Relaxed structures: P4/nmm TaMoN(001) on Fm-3m TaN(100)

1 cell of TaMoN(001) on 1 of TaN(100), with [010] along [011]; the film is strained by +1.0% and +1.0% in the plane and −0.4% along its normal. The learned potential PET-MAD placed the film on the substrate, for up to three pairs of terminations. DFT then relaxed up to 6 Å on each side of the interface, with the rest of the substrate held and the rest of the film rigid, and the same atoms of each slab alone.

The strained slab of P4/nmm TaMoN(001) alone (4 Mo, 4 N and 4 Ta atoms), relaxed in r2SCAN+rVV10:
12
Lattice="3.1032 0 0 0 3.1032 0 0 0 26.88" pbc="T T F"
N 2.964 3.083 6.649
Ta 1.413 1.532 7.031
Mo 2.963 3.083 8.829
Mo 1.411 1.532 10.324
Ta 2.963 3.084 12.15
N 1.412 1.533 12.486
N 2.963 3.084 14.395
Ta 1.412 1.533 14.731
Mo 2.957 3.08 16.561
Mo 1.407 1.528 18.034
Ta 2.961 3.078 19.85
N 1.408 1.526 20.213
